Relaxed point defects in CuAg (P4/nmm)

Each is one defect in a periodic cell, named by the atoms that it adds and removes. Nearby atoms may have rearranged, and its site needn't be the most stable one. Unless it was free, the lattice is the bulk crystal's, which may come from another functional.

One interstitial S atom (Ag54Cu54S), relaxed in r2SCAN with the lattice free:
109
Lattice="0.0174 -8.57 -0.0196 8.554 8.5526 -0.0047 17.0496 17.1531 21.4881" pbc="T T T"
Cu 0.672 -7.797 0.62
Cu 6.441 0.724 0.643
Cu 0.701 -5.006 0.67
Cu 6.357 3.63 0.73
Cu 0.689 -2.151 0.836
Cu 3.56 0.738 0.829
Cu 3.576 3.551 0.897
Cu 6.43 6.388 0.873
Cu 3.522 -2.109 1.037
Cu 7.86 -0.633 2.138
Cu 7.818 2.153 2.095
Cu 2.053 -6.443 2.158
Cu 2.011 -0.589 2.22
Cu 5.082 -0.642 2.223
Cu 5.078 2.107 2.187
Cu 7.862 4.908 2.203
Cu 2.066 -3.651 2.255
Cu 5.004 4.979 2.317
Cu 3.51 -2.069 3.569
Cu 3.552 0.753 3.592
Cu 3.543 3.471 3.601
Cu 9.216 6.441 3.595
Cu 6.497 6.452 3.603
Cu 6.496 0.752 3.659
Cu 9.192 0.774 3.655
Cu 6.462 3.506 3.651
Cu 9.214 3.474 3.658
Ag 4.993 -3.568 5.313
Ag 10.695 4.982 5.333
Ag 4.995 -0.716 5.352
Ag 4.986 2.136 5.422
Ag 7.838 4.992 5.414
Ag 10.676 7.856 5.387
Ag 10.683 10.688 5.444
Ag 7.842 2.133 5.506
Ag 7.84 7.848 5.456
Ag 6.412 0.697 7.523
Ag 6.405 3.574 7.514
Ag 9.282 3.567 7.515
Ag 6.401 6.418 7.502
Ag 9.273 6.407 7.51
Ag 12.119 6.411 7.464
Ag 9.268 9.264 7.55
Ag 12.123 9.258 7.512
Ag 12.111 12.129 7.495
Ag 7.851 2.13 9.614
Ag 7.832 4.981 9.6
Ag 10.702 4.977 9.592
Ag 7.837 7.835 9.627
Ag 10.7 7.831 9.618
Ag 13.556 7.829 9.592
Ag 10.696 10.696 9.625
Ag 13.551 10.7 9.598
Ag 13.536 13.548 9.594
Ag 12.153 6.378 11.658
Ag 12.162 9.28 11.694
Ag 14.986 9.267 11.704
Ag 12.131 12.142 11.711
Ag 14.957 12.129 11.724
Ag 17.817 12.103 11.703
Ag 17.804 14.924 11.693
Ag 14.944 14.955 11.713
Ag 17.83 17.811 11.731
Ag 19.363 16.276 13.636
Ag 16.384 10.705 13.815
Ag 16.332 16.318 13.762
Ag 19.326 19.312 13.75
Ag 13.493 5.031 13.854
Ag 13.575 7.891 13.864
Ag 13.573 10.732 13.875
Ag 16.347 13.516 13.878
Ag 19.187 13.513 13.866
Ag 18.018 17.642 15.405
Ag 20.586 15.046 15.947
Ag 14.922 6.476 15.994
Ag 20.602 12.15 15.992
Ag 14.871 12.204 16
Ag 17.729 14.922 16.043
Ag 20.727 17.898 16.034
Ag 14.988 9.334 16.054
Ag 17.741 12.097 16.059
S 17.409 9.628 17.585
Cu 19.219 13.607 17.815
Cu 21.989 13.641 17.758
Cu 19.225 16.418 17.844
Cu 22.025 16.415 17.828
Cu 16.274 13.65 17.99
Cu 16.251 16.251 18.043
Cu 19.362 19.349 18.021
Cu 21.98 19.342 17.985
Cu 15.95 11.131 18.153
Cu 20.602 15.022 19.322
Cu 17.869 12.284 19.417
Cu 20.636 12.325 19.385
Cu 17.886 14.978 19.405
Cu 23.29 14.981 19.405
Cu 20.646 17.752 19.419
Cu 23.342 17.769 19.437
Cu 23.19 20.985 19.527
Cu 17.867 17.772 19.677
Cu 24.792 19.405 20.695
Cu 21.968 19.311 20.814
Cu 19.302 19.364 20.821
Cu 24.887 22.202 20.797
Cu 24.835 24.869 20.81
Cu 19.268 13.644 20.95
Cu 21.884 13.725 21
Cu 19.279 16.34 20.956
Cu 21.972 16.354 20.954

One interstitial Co atom (Ag54CoCu54, net moment 1.8 μB), relaxed in r2SCAN with the lattice free:
109
Lattice="-0.0908 -8.7881 0.0658 9.0896 8.8777 -0.1227 18.0426 17.6009 19.7732" pbc="T T T"
Cu 0.993 -7.713 0.534
Cu 6.75 0.814 0.524
Cu 6.632 3.601 0.524
Cu 7.107 6.94 0.509
Cu 0.691 -5.102 0.623
Cu 4.076 -4.713 0.553
Cu 0.554 -2.373 0.596
Cu 3.762 -2.131 0.593
Cu 3.589 0.603 0.573
Cu 8.574 -0.32 1.681
Cu 2.709 2.643 1.687
Cu 5.152 2.122 1.842
Cu 8.137 5.049 1.849
Cu 2.257 -3.613 1.894
Cu 2.076 -0.876 1.927
Cu 5.258 -0.679 1.902
Cu 8.251 2.287 1.852
Cu 5.537 -3.292 1.963
Co 10.289 1.352 2.808
Cu 9.874 3.776 3.091
Cu 9.695 6.503 3.105
Cu 7.187 7.013 3.132
Cu 3.738 -2.176 3.215
Cu 3.662 0.711 3.164
Cu 6.742 0.785 3.185
Cu 6.632 3.595 3.161
Cu 4.062 3.96 3.158
Cu 9.027 8.717 3.891
Ag 8.267 2.254 4.835
Ag 8.27 5.049 4.816
Ag 11.336 5.196 4.809
Ag 11.333 8.103 4.791
Ag 5.141 -0.665 4.893
Ag 5.19 2.216 4.887
Ag 5.424 5.286 4.918
Ag 11.405 11.126 4.886
Ag 7.742 -1.136 5.695
Ag 9.738 9.485 6.769
Ag 12.871 12.552 6.845
Ag 6.725 3.602 6.923
Ag 9.727 3.643 6.9
Ag 9.874 6.483 6.932
Ag 12.709 6.651 6.885
Ag 12.732 9.574 6.858
Ag 6.517 0.813 7.064
Ag 15.449 6.424 7.286
Ag 8.233 8.011 8.82
Ag 8.202 2.144 8.927
Ag 11.154 2.197 8.913
Ag 11.194 8.077 8.881
Ag 14.187 11.033 8.921
Ag 8.263 5.026 8.96
Ag 11.21 5.09 8.958
Ag 14.121 8.139 8.965
Ag 14.071 5.067 9.106
Ag 15.76 9.551 10.828
Ag 18.721 9.588 10.829
Ag 15.798 12.446 10.843
Ag 18.769 12.491 10.839
Ag 15.819 15.427 10.767
Ag 18.773 15.451 10.775
Ag 12.639 6.626 10.946
Ag 12.664 9.538 10.915
Ag 12.619 3.647 11.013
Ag 14.228 8.079 12.849
Ag 17.229 8.13 12.847
Ag 14.248 10.973 12.835
Ag 17.259 13.955 12.792
Ag 20.242 14.008 12.817
Ag 20.251 16.914 12.785
Ag 14.217 5.175 12.861
Ag 17.25 11.023 12.85
Ag 20.24 11.084 12.855
Ag 21.768 18.348 14.731
Ag 21.937 21.406 14.699
Ag 15.77 6.698 14.846
Ag 18.806 9.658 14.85
Ag 15.696 12.439 14.808
Ag 18.743 12.522 14.839
Ag 18.715 15.393 14.792
Ag 21.794 15.474 14.765
Ag 15.718 9.555 14.866
Cu 23.48 14.231 16.445
Cu 23.29 16.943 16.421
Cu 23.167 19.735 16.415
Cu 17.408 8.299 16.534
Cu 17.22 11.032 16.505
Cu 20.456 11.265 16.489
Cu 17.098 13.816 16.495
Cu 20.28 13.989 16.459
Cu 20.153 16.764 16.454
Cu 22.019 12.802 17.742
Cu 18.607 15.253 17.749
Cu 21.787 15.466 17.742
Cu 25.031 15.748 17.708
Cu 21.634 18.22 17.726
Cu 24.799 18.423 17.689
Cu 24.656 21.191 17.677
Cu 18.971 9.825 17.777
Cu 18.747 12.51 17.773
Cu 20.537 11.355 19.041
Cu 23.565 14.31 19.03
Cu 23.3 16.941 19.031
Cu 23.141 19.708 19.013
Cu 26.309 19.903 18.978
Cu 26.17 22.659 18.962
Cu 17.473 8.351 19.095
Cu 20.276 13.983 19.07
Cu 20.11 16.721 19.056
